Relaxed structures: Rb2SrSnTe4

In Rb2SrSnTe4, every Rb atom was replaced by Na, K, Cs or Tl. Each began in the structure of Rb2SrSnTe4, and the atoms and the lattice relaxed within its symmetry.

Rb2SrSnTe4 (I-42m), relaxed in MS1 (VASP):
{"group": "I-42m", "cell": {"a": 9.018, "c": 8.137}, "sites": [["Rb", "4c", 0, 0.5, 0], ["Sn", "2b", 0, 0, 0.5], ["Sr", "2a", 0, 0, 0], ["Te", "8i", 0.1757, 0.1757, 0.7048]]}

Rb2SrSnTe4 (I-42m), relaxed in HSE12s (our DFT code):
{"group": "I-42m", "cell": {"a": 8.909, "c": 8.076}, "sites": [["Rb", "4c", 0, 0.5, 0], ["Sn", "2b", 0, 0, 0.5], ["Sr", "2a", 0, 0, 0], ["Te", "8i", 0.1765, 0.1765, 0.7044]]}

Rb2SrSnTe4 (I-42m), relaxed in rev-vdW-DF2 (CP2K):
{"group": "I-42m", "cell": {"a": 8.766, "c": 8.065}, "sites": [["Rb", "4c", 0, 0.5, 0], ["Sn", "2b", 0, 0, 0.5], ["Sr", "2a", 0, 0, 0], ["Te", "8i", 0.1846, 0.1846, 0.7102]]}

Na2SrSnTe4 (I-42m), relaxed in PBEsol (our DFT code):
{"group": "I-42m", "cell": {"a": 7.83, "c": 8.089}, "sites": [["Na", "4c", 0, 0.5, 0], ["Sn", "2b", 0, 0, 0.5], ["Sr", "2a", 0, 0, 0], ["Te", "8i", 0.2062, 0.2062, 0.694]]}

Na2SrSnTe4 (I-42m), relaxed in r2SCAN (our DFT code):
{"group": "I-42m", "cell": {"a": 7.97, "c": 8.236}, "sites": [["Na", "4c", 0, 0.5, 0], ["Sn", "2b", 0, 0, 0.5], ["Sr", "2a", 0, 0, 0], ["Te", "8i", 0.2024, 0.2024, 0.6899]]}

Na2SrSnTe4 (I-42m), relaxed in MS1 (VASP):
{"group": "I-42m", "cell": {"a": 7.942, "c": 8.257}, "sites": [["Na", "4c", 0, 0.5, 0], ["Sn", "2b", 0, 0, 0.5], ["Sr", "2a", 0, 0, 0], ["Te", "8i", 0.2035, 0.2035, 0.6892]]}

Na2SrSnTe4 (I-42m), relaxed in HSE12s (our DFT code):
{"group": "I-42m", "cell": {"a": 7.966, "c": 8.205}, "sites": [["Na", "4c", 0, 0.5, 0], ["Sn", "2b", 0, 0, 0.5], ["Sr", "2a", 0, 0, 0], ["Te", "8i", 0.201, 0.201, 0.6901]]}

K2SrSnTe4 (I-42m), relaxed in PBEsol (our DFT code):
{"group": "I-42m", "cell": {"a": 8.389, "c": 7.952}, "sites": [["K", "4c", 0, 0.5, 0], ["Sn", "2b", 0, 0, 0.5], ["Sr", "2a", 0, 0, 0], ["Te", "8i", 0.1903, 0.1903, 0.7057]]}

K2SrSnTe4 (I-42m), relaxed in MS1 (VASP):
{"group": "I-42m", "cell": {"a": 8.702, "c": 8.11}, "sites": [["K", "4c", 0, 0.5, 0], ["Sn", "2b", 0, 0, 0.5], ["Sr", "2a", 0, 0, 0], ["Te", "8i", 0.1831, 0.1831, 0.7028]]}

K2SrSnTe4 (I-42m), relaxed in HSE12s (our DFT code):
{"group": "I-42m", "cell": {"a": 8.615, "c": 8.064}, "sites": [["K", "4c", 0, 0.5, 0], ["Sn", "2b", 0, 0, 0.5], ["Sr", "2a", 0, 0, 0], ["Te", "8i", 0.1834, 0.1834, 0.7024]]}

Cs2SrSnTe4 (I-42m), relaxed in PBEsol (our DFT code):
{"group": "I-42m", "cell": {"a": 9.01, "c": 7.976}, "sites": [["Cs", "4c", 0, 0.5, 0], ["Sn", "2b", 0, 0, 0.5], ["Sr", "2a", 0, 0, 0], ["Te", "8i", 0.1754, 0.1754, 0.7092]]}

Cs2SrSnTe4 (I-42m), relaxed in r2SCAN (our DFT code):
{"group": "I-42m", "cell": {"a": 9.265, "c": 8.099}, "sites": [["Cs", "4c", 0, 0.5, 0], ["Sn", "2b", 0, 0, 0.5], ["Sr", "2a", 0, 0, 0], ["Te", "8i", 0.1702, 0.1702, 0.7072]]}

Cs2SrSnTe4 (I-42m), relaxed in MS1 (VASP):
{"group": "I-42m", "cell": {"a": 9.408, "c": 8.168}, "sites": [["Cs", "4c", 0, 0.5, 0], ["Sn", "2b", 0, 0, 0.5], ["Sr", "2a", 0, 0, 0], ["Te", "8i", 0.1675, 0.1675, 0.7061]]}

Cs2SrSnTe4 (I-42m), relaxed in HSE12s (our DFT code):
{"group": "I-42m", "cell": {"a": 9.28, "c": 8.108}, "sites": [["Cs", "4c", 0, 0.5, 0], ["Sn", "2b", 0, 0, 0.5], ["Sr", "2a", 0, 0, 0], ["Te", "8i", 0.1686, 0.1686, 0.7058]]}

Tl2SrSnTe4 (I-42m), relaxed in PBEsol (our DFT code):
{"group": "I-42m", "cell": {"a": 8.071, "c": 7.984}, "sites": [["Sn", "2b", 0, 0, 0.5], ["Sr", "2a", 0, 0, 0], ["Te", "8i", 0.1998, 0.1998, 0.7052], ["Tl", "4c", 0, 0.5, 0]]}

Tl2SrSnTe4 (I-42m), relaxed in r2SCAN (our DFT code):
{"group": "I-42m", "cell": {"a": 8.379, "c": 8.098}, "sites": [["Sn", "2b", 0, 0, 0.5], ["Sr", "2a", 0, 0, 0], ["Te", "8i", 0.1907, 0.1907, 0.7023], ["Tl", "4c", 0, 0.5, 0]]}

Tl2SrSnTe4 (I-42m), relaxed in MS1 (VASP):
{"group": "I-42m", "cell": {"a": 8.324, "c": 8.161}, "sites": [["Sn", "2b", 0, 0, 0.5], ["Sr", "2a", 0, 0, 0], ["Te", "8i", 0.1925, 0.1925, 0.7006], ["Tl", "4c", 0, 0.5, 0]]}

Tl2SrSnTe4 (I-42m), relaxed in HSE12s (our DFT code):
{"group": "I-42m", "cell": {"a": 8.383, "c": 8.079}, "sites": [["Sn", "2b", 0, 0, 0.5], ["Sr", "2a", 0, 0, 0], ["Te", "8i", 0.1891, 0.1891, 0.7016], ["Tl", "4c", 0, 0.5, 0]]}

Tl2SrSnTe4 (I-42m), relaxed in rev-vdW-DF2 (CP2K):
{"group": "I-42m", "cell": {"a": 8.283, "c": 8.102}, "sites": [["Sn", "2b", 0, 0, 0.5], ["Sr", "2a", 0, 0, 0], ["Te", "8i", 0.1975, 0.1975, 0.7072], ["Tl", "4c", 0, 0.5, 0]]}

Cs2SrSnTe4 (I-42m), held on the lattice of Rb2SrSnTe4, relaxed in HSE06 (our DFT code):
{"group": "I-42m", "cell": {"a": 8.922, "c": 8.076}, "sites": [["Cs", "4c", 0, 0.5, 0], ["Sn", "2b", 0, 0, 0.5], ["Sr", "2a", 0, 0, 0], ["Te", "8i", 0.1748, 0.1748, 0.7078]]}

Cs2SrSnTe4 (I-42m), held on the lattice of Rb2SrSnTe4, relaxed in PBEsol (our DFT code):
{"group": "I-42m", "cell": {"a": 8.666, "c": 7.958}, "sites": [["Cs", "4c", 0, 0.5, 0], ["Sn", "2b", 0, 0, 0.5], ["Sr", "2a", 0, 0, 0], ["Te", "8i", 0.1813, 0.1813, 0.711]]}

Cs2SrSnTe4 (I-42m), held on the lattice of Rb2SrSnTe4, relaxed in r2SCAN (our DFT code):
{"group": "I-42m", "cell": {"a": 8.88, "c": 8.077}, "sites": [["Cs", "4c", 0, 0.5, 0], ["Sn", "2b", 0, 0, 0.5], ["Sr", "2a", 0, 0, 0], ["Te", "8i", 0.1764, 0.1764, 0.7089]]}

Cs2SrSnTe4 (I-42m), held on the lattice of Rb2SrSnTe4, relaxed in MS1 (VASP):
{"group": "I-42m", "cell": {"a": 9.018, "c": 8.137}, "sites": [["Cs", "4c", 0, 0.5, 0], ["Sn", "2b", 0, 0, 0.5], ["Sr", "2a", 0, 0, 0], ["Te", "8i", 0.1738, 0.1738, 0.7077]]}

Cs2SrSnTe4 (I-42m), held on the lattice of Rb2SrSnTe4, relaxed in HSE12s (our DFT code):
{"group": "I-42m", "cell": {"a": 8.912, "c": 8.075}, "sites": [["Cs", "4c", 0, 0.5, 0], ["Sn", "2b", 0, 0, 0.5], ["Sr", "2a", 0, 0, 0], ["Te", "8i", 0.1747, 0.1747, 0.7074]]}
